Relaxed surfaces of W3Mo2Sc4Co2Li2Na (P4/mmm)

Miller indices refer to the conventional cell with roughly a = 3.2 Å, c = 26.4 Å. A slab's termination, or an adsorbate's site, needn't be the most stable one. Unless it was free, the lattice is the bulk crystal's, which may come from another functional.

A (001) slab (2 Co, 2 Li, 2 Mo, 1 Na, 4 Sc and 3 W atoms, net moment 0.4 μB), relaxed in r2SCAN with the first 9 atoms held:
14
Lattice="3.1703 0 0 0 3.1703 0 0 0 38.5605" pbc="T T F"
Sc 1.585 1.585 12.612
Co 0 0 14.054
Sc 1.585 1.585 15.676
Mo 0 0 17.519
W 1.585 1.585 19.007
W 0 0 20.611
W 1.585 1.585 22.216
Mo 0 0 23.704
Sc 1.585 1.585 25.547
Na 1.585 1.585 7.542
Li 0 0 10.112
Co 0 0 27.164
Sc 1.585 1.585 28.609
Li 0 0 31.052

A (110) slab (10 Co, 10 Li, 10 Mo, 5 Na, 20 Sc and 15 W atoms, net moment 3.2 μB), relaxed in r2SCAN:
70
Lattice="4.4835 0 0 0 26.3227 0 0 0 23.867" pbc="T T F"
Na 0 13.161 6.663
Sc 0 4.787 7.345
Sc 0 21.535 7.345
Sc 0 7.864 7.438
Li 2.242 10.35 7.396
Li 2.242 15.973 7.396
Sc 0 18.459 7.438
Mo 2.242 2.904 7.463
Mo 2.242 23.419 7.463
W 2.242 0 7.596
W 0 1.539 7.552
Co 2.242 6.4 7.582
Co 2.242 19.923 7.582
W 0 24.783 7.552
Na 2.242 13.161 9.359
Co 0 6.478 9.627
Li 0 10.45 9.559
Li 0 15.873 9.559
Co 0 19.845 9.627
W 0 0 9.714
W 2.242 1.616 9.713
Mo 0 3.094 9.667
Sc 2.242 4.912 9.668
Sc 2.242 7.961 9.682
Sc 2.242 18.361 9.682
Sc 2.242 21.411 9.668
Mo 0 23.228 9.667
W 2.242 24.706 9.713
W 2.242 0 11.934
W 0 1.616 11.934
Mo 2.242 3.101 11.934
Sc 0 4.913 11.934
Co 2.242 6.518 11.934
Sc 0 7.954 11.934
Li 2.242 10.509 11.934
Na 0 13.161 11.934
Li 2.242 15.814 11.934
Sc 0 18.368 11.934
Co 2.242 19.804 11.934
Sc 0 21.41 11.934
Mo 2.242 23.222 11.934
W 0 24.707 11.934
W 0 0 14.153
W 2.242 1.616 14.154
Mo 0 3.094 14.2
Sc 2.242 4.912 14.199
Co 0 6.478 14.24
Sc 2.242 7.961 14.185
Sc 2.242 18.361 14.185
Co 0 19.845 14.24
Sc 2.242 21.411 14.199
Mo 0 23.228 14.2
W 2.242 24.706 14.154
Li 0 10.45 14.309
Li 0 15.873 14.309
Na 2.242 13.161 14.508
W 2.242 0 16.271
W 0 1.539 16.315
Co 2.242 6.4 16.285
Co 2.242 19.923 16.285
W 0 24.783 16.315
Mo 2.242 2.904 16.404
Sc 0 7.864 16.429
Sc 0 18.459 16.429
Mo 2.242 23.419 16.404
Sc 0 4.787 16.522
Li 2.242 10.35 16.471
Li 2.242 15.973 16.471
Sc 0 21.535 16.522
Na 0 13.161 17.204

A (102) slab (8 Co, 8 Li, 8 Mo, 4 Na, 16 Sc and 12 W atoms, net moment 4.6 μB), relaxed in r2SCAN with the first 20 atoms held:
56
Lattice="3.1703 0 0 0 27.0756 0 0 0 27.1755" pbc="T T F"
Li 0 13.899 11.488
Mo 0 0.779 11.589
W 1.585 22.917 12.03
Co 0 4.148 12.4
Na 1.585 10.939 12.405
Co 0 17.731 12.411
W 1.585 26.037 12.781
Mo 0 21.099 13.222
Li 0 7.98 13.323
Sc 1.585 2.199 13.561
Sc 1.585 15.958 13.614
W 0 24.106 13.947
Sc 1.585 5.178 14.279
Sc 1.585 18.937 14.332
Li 0 13.156 14.57
Mo 0 0.037 14.671
W 1.585 22.175 15.112
Co 0 3.405 15.482
Na 1.585 10.197 15.488
Co 0 16.988 15.493
Sc 1.585 3.737 7.578
Sc 1.585 17.472 7.613
W 0 25.695 7.989
Sc 1.585 20.581 8.162
Li 0 6.815 8.269
Mo 0 1.329 8.415
Li 0 14.61 8.531
W 1.585 23.794 8.965
Na 1.585 11.359 9.064
Co 0 18.659 9.226
Co 0 4.644 9.366
W 1.585 26.793 9.766
Mo 0 21.914 10.056
Sc 1.585 2.883 10.481
Sc 1.585 16.771 10.531
W 0 24.843 10.885
Sc 1.585 5.877 11.051
Sc 1.585 19.736 11.223
W 1.585 25.302 15.814
Li 0 7.125 16.338
Mo 0 20.365 16.317
Sc 1.585 1.421 16.614
Sc 1.585 15.207 16.691
W 0 23.387 17.017
Sc 1.585 4.334 17.459
Sc 1.585 18.22 17.453
Mo 0 26.374 17.838
W 1.585 21.395 18.203
Co 0 16.268 18.384
Co 0 2.441 18.451
W 1.585 24.65 18.708
Li 0 13.622 18.867
Mo 0 19.835 19.266
Na 1.585 7.172 19.366
Sc 1.585 0.924 19.728
Li 0 3.975 20.321

A (001) slab (4 Co, 4 Li, 4 Mo, 2 Na, 8 Sc and 6 W atoms, net moment 1.2 μB), relaxed in r2SCAN:
28
Lattice="4.4835 0 0 0 4.4835 0 0 0 41.2227" pbc="T T F"
Na 2.242 0 7.513
Li 0 0 10.077
Li 2.242 2.242 10.077
Sc 2.242 0 12.597
Sc 0 2.242 12.622
Co 0 0 14.055
Co 2.242 2.242 14.055
Sc 2.242 0 15.672
Sc 0 2.242 15.68
Mo 0 0 17.52
Mo 2.242 2.242 17.52
W 2.242 0 19.007
W 0 2.242 19.007
W 0 0 20.611
W 2.242 2.242 20.611
W 2.242 0 22.215
W 0 2.242 22.216
Mo 0 0 23.703
Mo 2.242 2.242 23.703
Sc 2.242 0 25.543
Sc 0 2.242 25.55
Co 0 0 27.167
Co 2.242 2.242 27.167
Sc 2.242 0 28.6
Sc 0 2.242 28.625
Li 0 0 31.146
Li 2.242 2.242 31.146
Na 0 2.242 33.709

A (111) slab (10 Co, 10 Li, 10 Mo, 5 Na, 20 Sc and 15 W atoms, net moment 3 μB), relaxed in r2SCAN with the first 25 atoms held:
70
Lattice="4.4835 0 0 2.2418 26.418 0 0 0 25.8425" pbc="T T F"
Sc 2.242 4.537 10.993
Co 4.484 6.153 11.131
Sc 2.242 7.59 11.253
Li 4.484 10.081 11.466
Na 2.242 12.733 11.691
Li 4.484 15.386 11.917
Sc 2.242 17.877 12.129
Co 4.484 19.314 12.252
Sc 2.242 20.93 12.389
Mo 4.484 22.766 12.546
W 2.242 24.249 12.672
W 4.484 25.847 12.808
W 4.484 1.028 12.944
Mo 2.242 2.511 13.071
Sc 4.484 4.347 13.227
Co 2.242 5.963 13.365
Sc 4.484 7.4 13.487
Li 2.242 9.891 13.699
Na 4.484 12.543 13.925
Li 2.242 15.196 14.151
Sc 4.484 17.687 14.363
Co 2.242 19.123 14.486
Sc 4.484 20.74 14.623
Mo 2.242 22.576 14.78
W 4.484 24.059 14.906
Li 4.484 16.051 7.406
Sc 2.242 18.45 7.652
Sc 2.242 21.502 7.828
Co 4.484 19.871 7.92
Mo 4.484 23.347 8.107
W 2.242 24.701 8.312
W 4.484 26.234 8.487
W 4.484 1.356 8.578
Mo 2.242 2.727 8.619
Sc 4.484 4.63 8.684
Co 2.242 6.219 9.047
Sc 4.484 7.699 9.034
Na 4.484 12.908 8.95
Li 2.242 10.182 9.315
Li 2.242 15.654 9.598
Sc 4.484 18.111 9.876
Co 2.242 19.592 9.96
Sc 4.484 21.152 10.139
Mo 2.242 22.965 10.294
W 4.484 24.435 10.458
W 2.242 26.046 10.596
W 2.242 1.237 10.735
Mo 4.484 2.716 10.824
W 2.242 25.658 15.029
W 2.242 0.849 15.164
Mo 4.484 2.319 15.326
Sc 2.242 4.128 15.479
Co 4.484 5.687 15.651
Sc 2.242 7.163 15.721
Li 4.484 9.67 16.079
Li 4.484 15.072 16.386
Na 2.242 12.34 16.574
Sc 2.242 17.587 16.586
Co 4.484 19.063 16.57
Sc 2.242 20.662 16.927
Mo 4.484 22.558 17
W 2.242 23.931 17.047
W 4.484 25.477 17.144
W 4.484 0.59 17.31
Mo 2.242 1.947 17.509
Co 2.242 5.446 17.686
Sc 4.484 3.818 17.782
Sc 4.484 6.895 17.949
Li 2.242 9.263 18.147
Na 4.484 11.495 19.245

A (112) slab (10 Co, 10 Li, 10 Mo, 5 Na, 20 Sc and 15 W atoms, net moment 3 μB), relaxed in r2SCAN with the first 30 atoms held:
70
Lattice="4.4835 0 0 0 26.7018 0 0 0 27.2656" pbc="T T F"
Na 2.242 12.222 11.423
W 2.242 25.573 11.423
W 0 0.452 11.692
Mo 2.242 1.919 11.942
Li 0 14.846 11.87
Sc 0 3.736 12.252
Sc 2.242 17.311 12.29
Co 2.242 5.335 12.524
Co 0 18.732 12.532
Sc 0 6.756 12.766
Sc 2.242 20.331 12.804
Mo 0 22.148 13.114
Li 2.242 9.221 13.186
W 2.242 23.615 13.363
Na 0 11.845 13.633
W 0 25.196 13.633
W 2.242 0.076 13.902
Li 2.242 14.47 14.08
Mo 0 1.543 14.152
Sc 2.242 3.359 14.461
Sc 0 16.934 14.5
Co 0 4.959 14.734
Co 2.242 18.355 14.742
Sc 2.242 6.38 14.976
Sc 0 19.955 15.014
Mo 2.242 21.771 15.323
Li 0 8.844 15.396
W 0 23.238 15.573
Na 2.242 11.469 15.843
W 2.242 24.82 15.843
Li 0 15.899 7.417
Sc 2.242 18.259 7.866
Co 0 19.643 8.263
Sc 2.242 21.273 8.308
Mo 0 23.086 8.734
Na 0 12.734 8.772
W 2.242 24.419 9.045
W 0 25.933 9.339
W 2.242 0.762 9.566
Li 2.242 15.313 9.586
Mo 0 2.124 9.731
Sc 2.242 4.01 9.963
Sc 0 17.725 10.063
Co 2.242 19.192 10.27
Co 0 5.567 10.452
Sc 2.242 7.046 10.56
Sc 0 20.735 10.583
Mo 2.242 22.529 10.885
Li 0 9.55 10.967
W 0 23.979 11.165
W 0 26.413 16.101
Li 0 14.141 16.299
Mo 2.242 1.162 16.38
Sc 0 2.956 16.683
Sc 2.242 16.644 16.706
Co 0 18.124 16.814
Co 2.242 4.498 16.996
Sc 0 5.966 17.203
Sc 2.242 19.68 17.303
Mo 0 21.567 17.534
Li 2.242 8.377 17.679
W 2.242 22.928 17.699
W 0 24.46 17.927
W 2.242 25.974 18.22
Mo 0 0.604 18.532
Na 0 10.957 18.494
Sc 2.242 2.418 18.957
Co 0 4.048 19.003
Sc 2.242 5.432 19.4
Li 0 7.792 19.849

A (113) slab (10 Co, 10 Li, 10 Mo, 5 Na, 20 Sc and 15 W atoms, net moment 3.1 μB), relaxed in r2SCAN with the first 32 atoms held:
70
Lattice="4.4835 0 0 2.2418 27.1682 0 0 0 28.1671" pbc="T T F"
Sc 4.484 16.088 11.794
Li 4.484 7.953 12.029
W 2.242 25.948 11.999
Co 2.242 17.485 12.151
Mo 2.242 0.222 12.368
Sc 4.484 19.057 12.552
Na 2.242 10.532 12.688
Sc 4.484 2.007 12.824
Mo 2.242 20.842 13.009
Co 2.242 3.579 13.225
Li 4.484 13.111 13.347
W 4.484 22.284 13.377
Sc 4.484 4.976 13.582
W 2.242 23.839 13.774
Sc 2.242 15.533 13.966
Li 2.242 7.398 14.201
W 4.484 25.393 14.171
Co 4.484 16.93 14.323
Mo 2.242 26.835 14.54
Sc 2.242 18.502 14.724
Na 4.484 9.977 14.86
Sc 2.242 1.452 14.996
Mo 4.484 20.288 15.181
Co 4.484 3.024 15.397
Li 2.242 12.556 15.519
W 2.242 21.729 15.549
Sc 2.242 4.421 15.754
W 4.484 23.284 15.946
Sc 4.484 14.979 16.138
W 2.242 24.838 16.343
Li 4.484 6.843 16.373
Co 2.242 16.376 16.495
Sc 4.484 17.403 7.453
Co 2.242 18.762 7.991
Sc 4.484 20.363 8.144
Mo 2.242 22.144 8.722
Li 4.484 14.433 8.92
W 4.484 23.444 9.144
Sc 2.242 16.721 9.61
W 2.242 24.924 9.558
Co 4.484 18.14 9.926
W 4.484 26.431 9.909
Na 4.484 11.212 10.08
Mo 4.484 0.607 10.181
Sc 2.242 19.655 10.372
Sc 2.242 2.468 10.567
Mo 4.484 21.407 10.817
Co 4.484 3.983 11.182
Li 2.242 13.671 11.177
W 2.242 22.829 11.219
Sc 2.242 5.449 11.405
W 4.484 24.393 11.618
Mo 4.484 26.267 16.731
Sc 4.484 18 16.978
Sc 4.484 0.857 17.178
Na 2.242 9.237 17.269
Mo 2.242 19.895 17.365
Co 2.242 2.368 17.615
W 4.484 21.24 17.641
Li 4.484 11.832 17.737
Sc 4.484 3.807 17.95
W 2.242 22.743 17.998
W 4.484 24.23 18.414
Li 2.242 6.106 18.685
Mo 2.242 25.534 18.834
Sc 2.242 0.123 19.403
Co 4.484 1.741 19.584
Na 4.484 8.532 19.834
Sc 2.242 3.076 20.095
Li 4.484 5.314 20.804

A (113) slab (10 Co, 10 Li, 10 Mo, 5 Na, 20 Sc and 15 W atoms, net moment 2.9 μB), relaxed in r2SCAN with the first 37 atoms held:
70
Lattice="4.4835 0 0 2.2418 27.1682 0 0 0 28.7859" pbc="T T F"
Co 2.242 4.688 11.672
Li 4.484 14.221 11.794
W 4.484 23.394 11.824
Sc 4.484 6.085 12.029
W 2.242 24.949 12.221
Sc 2.242 16.643 12.413
Li 2.242 8.508 12.648
W 4.484 26.503 12.618
Co 4.484 18.04 12.77
Mo 4.484 0.776 12.986
Sc 2.242 19.612 13.171
Na 4.484 11.087 13.307
Sc 2.242 2.562 13.443
Mo 4.484 21.397 13.627
Co 4.484 4.134 13.844
Li 2.242 13.666 13.966
W 2.242 22.839 13.996
Sc 2.242 5.531 14.201
W 4.484 24.394 14.393
Sc 4.484 16.088 14.585
Li 4.484 7.953 14.82
W 2.242 25.948 14.79
Co 2.242 17.485 14.942
Mo 2.242 0.222 15.158
Sc 4.484 19.057 15.343
Na 2.242 10.532 15.479
Sc 4.484 2.007 15.615
Mo 2.242 20.842 15.799
Co 2.242 3.579 16.016
Li 4.484 13.111 16.138
W 4.484 22.284 16.168
Sc 4.484 4.976 16.373
W 2.242 23.839 16.565
Sc 2.242 15.533 16.757
Li 2.242 7.398 16.992
W 4.484 25.393 16.962
Co 4.484 16.93 17.114
Li 4.484 15.481 7.555
Sc 2.242 17.935 8.074
Co 4.484 19.313 8.585
Sc 2.242 20.922 8.764
Mo 4.484 22.696 9.334
Li 2.242 15.031 9.62
W 2.242 24.002 9.753
Sc 4.484 17.26 10.225
W 4.484 25.49 10.169
Co 2.242 18.686 10.547
W 2.242 26.993 10.527
Na 2.242 11.823 10.646
Mo 2.242 1.171 10.803
Sc 4.484 20.204 10.987
Sc 4.484 3.072 11.191
Mo 2.242 21.963 11.432
Mo 2.242 26.821 17.35
Sc 2.242 18.545 17.594
Sc 2.242 1.412 17.796
Na 4.484 9.878 17.95
Mo 4.484 20.448 17.982
Co 4.484 2.922 18.231
W 2.242 21.793 18.259
Sc 2.242 4.361 18.569
W 4.484 23.295 18.616
W 2.242 24.783 19.032
Li 4.484 6.657 19.301
Mo 4.484 26.088 19.453
Sc 4.484 0.675 20.021
Co 2.242 2.299 20.202
Na 2.242 8.892 20.502
Sc 4.484 3.621 20.711
Li 2.242 5.782 21.465

A (103) slab (8 Co, 8 Li, 8 Mo, 4 Na, 16 Sc and 12 W atoms, net moment 4 μB), relaxed in r2SCAN with the first 21 atoms held:
56
Lattice="3.1703 0 0 0 27.9883 0 0 0 26.6501" pbc="T T F"
Sc 1.585 18.499 11.296
Na 1.585 9.685 11.483
W 0 23.679 11.483
Sc 1.585 0.871 11.669
Li 0 6.642 12.069
Co 0 16.434 12.236
W 1.585 21.631 12.428
Mo 0 26.587 12.533
Sc 1.585 3.752 12.71
Sc 1.585 14.54 13.237
Mo 0 19.693 13.413
W 1.585 24.649 13.519
Co 0 1.858 13.711
Li 0 11.65 13.878
Sc 1.585 17.421 14.278
Na 1.585 8.607 14.464
W 0 22.602 14.464
Sc 1.585 27.782 14.65
Li 0 5.565 15.05
Co 0 15.357 15.218
W 1.585 20.554 15.41
Li 0 16.578 7.281
Mo 0 22.201 7.554
W 1.585 26.74 7.844
Na 1.585 13.24 7.891
Co 0 4.226 8.052
Li 0 7.026 8.325
Sc 1.585 19.613 8.288
W 0 24.68 8.498
Sc 1.585 2.096 8.589
Co 0 17.734 9.379
W 1.585 22.696 9.494
Mo 0 27.663 9.494
Sc 1.585 4.865 9.858
Sc 1.585 15.744 10.126
Mo 0 20.75 10.414
W 1.585 25.7 10.594
Co 0 2.844 10.655
Li 0 12.848 10.934
Mo 0 25.517 15.543
Sc 1.585 2.635 15.696
Sc 1.585 13.338 16.05
Mo 0 18.59 16.471
W 1.585 23.545 16.454
Co 0 0.647 16.768
Sc 1.585 16.138 17.372
W 0 21.549 17.466
Na 1.585 7.671 17.733
Sc 1.585 26.525 17.674
Li 0 11.255 17.801
Co 0 13.949 17.833
Li 0 4.47 17.931
W 1.585 19.481 18.139
Mo 0 24.019 18.4
Sc 1.585 1.615 18.512
Sc 1.585 13.68 19.53

A (114) slab (10 Co, 10 Li, 10 Mo, 5 Na, 20 Sc and 15 W atoms, net moment 3.1 μB), relaxed in r2SCAN with the first 38 atoms held:
70
Lattice="4.4835 0 0 0 27.8081 0 0 0 28.5469" pbc="T T F"
Sc 0 1.057 11.621
W 2.242 21.952 11.634
Sc 0 15.176 11.694
Co 2.242 2.593 12.144
Na 2.242 9.567 12.151
Co 2.242 16.541 12.159
W 0 23.471 12.151
Sc 0 3.957 12.609
Sc 0 18.076 12.682
W 2.242 24.989 12.669
Li 0 12.087 13.01
Mo 0 26.398 13.149
Mo 2.242 19.821 13.276
Li 2.242 6.324 13.415
Sc 2.242 0.334 13.743
Sc 2.242 14.453 13.816
W 0 21.229 13.756
Co 0 1.87 14.266
Na 0 8.844 14.273
Co 0 15.818 14.281
W 2.242 22.748 14.273
Sc 2.242 3.235 14.731
Sc 2.242 17.353 14.804
W 0 24.267 14.791
Li 2.242 11.364 15.132
Mo 2.242 25.675 15.271
Mo 0 19.098 15.398
Li 0 5.601 15.537
Sc 0 13.73 15.938
W 2.242 20.506 15.878
Sc 0 27.42 15.865
Co 2.242 1.147 16.388
Na 2.242 8.121 16.395
Co 2.242 15.095 16.403
W 0 22.025 16.395
Sc 0 2.512 16.853
Sc 0 16.631 16.926
W 2.242 23.544 16.913
Sc 0 16.838 7.466
Co 2.242 18.148 8.111
Sc 0 19.733 8.387
Li 0 13.777 8.689
Mo 2.242 21.459 9.098
Na 0 10.534 9.628
Sc 2.242 15.986 9.563
W 0 22.725 9.618
Co 0 17.374 9.99
W 2.242 24.177 10.151
Sc 2.242 18.849 10.555
W 0 25.647 10.626
Li 2.242 12.838 10.889
Mo 2.242 26.969 11.013
Mo 0 20.56 11.134
Li 0 7.156 11.265
Li 0 10.532 17.282
Mo 0 24.936 17.413
Mo 2.242 18.527 17.534
Li 2.242 4.85 17.658
W 0 19.849 17.921
Sc 2.242 26.647 17.992
W 2.242 21.319 18.396
Co 0 0.314 18.557
Na 0 7.154 18.919
W 0 22.771 18.929
Sc 2.242 1.702 18.984
Mo 2.242 24.037 19.449
Li 0 3.911 19.858
Sc 0 25.763 20.16
Co 2.242 27.348 20.436
Sc 0 0.849 21.081

A (103) slab (8 Co, 8 Li, 8 Mo, 4 Na, 16 Sc and 12 W atoms, net moment 4.9 μB), relaxed in r2SCAN with the first 22 atoms held:
56
Lattice="3.1703 0 0 0 27.9883 0 0 0 26.2999" pbc="T T F"
Co 0 2.935 10.906
Li 0 12.727 11.073
Sc 1.585 18.499 11.473
Na 1.585 9.685 11.659
W 0 23.679 11.659
Sc 1.585 0.871 11.845
Li 0 6.642 12.245
Co 0 16.434 12.412
W 1.585 21.631 12.605
Mo 0 26.587 12.71
Sc 1.585 3.752 12.887
Sc 1.585 14.54 13.413
Mo 0 19.693 13.59
W 1.585 24.649 13.695
Co 0 1.858 13.887
Li 0 11.65 14.055
Sc 1.585 17.421 14.455
Na 1.585 8.607 14.641
W 0 22.602 14.641
Sc 1.585 27.782 14.827
Li 0 5.565 15.227
Co 0 15.357 15.394
Sc 1.585 16.691 7.603
Mo 0 22.267 7.725
W 1.585 26.786 8.026
Li 0 13.871 8.179
Co 0 4.284 8.265
Na 1.585 10.734 8.427
Sc 1.585 19.759 8.448
Li 0 7.269 8.636
W 0 24.728 8.683
Sc 1.585 2.169 8.819
Co 0 17.647 9.353
W 1.585 22.733 9.673
Mo 0 27.698 9.679
Sc 1.585 4.945 10.057
Sc 1.585 15.658 10.424
Mo 0 20.764 10.581
W 1.585 25.715 10.773
W 1.585 20.566 15.527
Mo 0 25.517 15.719
Sc 1.585 2.634 15.876
Sc 1.585 13.347 16.243
Mo 0 18.583 16.621
W 1.585 23.548 16.627
Co 0 0.645 16.947
Sc 1.585 16.123 17.481
W 0 21.552 17.617
Li 0 11.023 17.664
Na 1.585 7.558 17.873
Sc 1.585 26.522 17.852
Co 0 14.008 18.035
Li 0 4.422 18.121
W 1.585 19.494 18.274
Mo 0 24.014 18.575
Sc 1.585 1.602 18.697
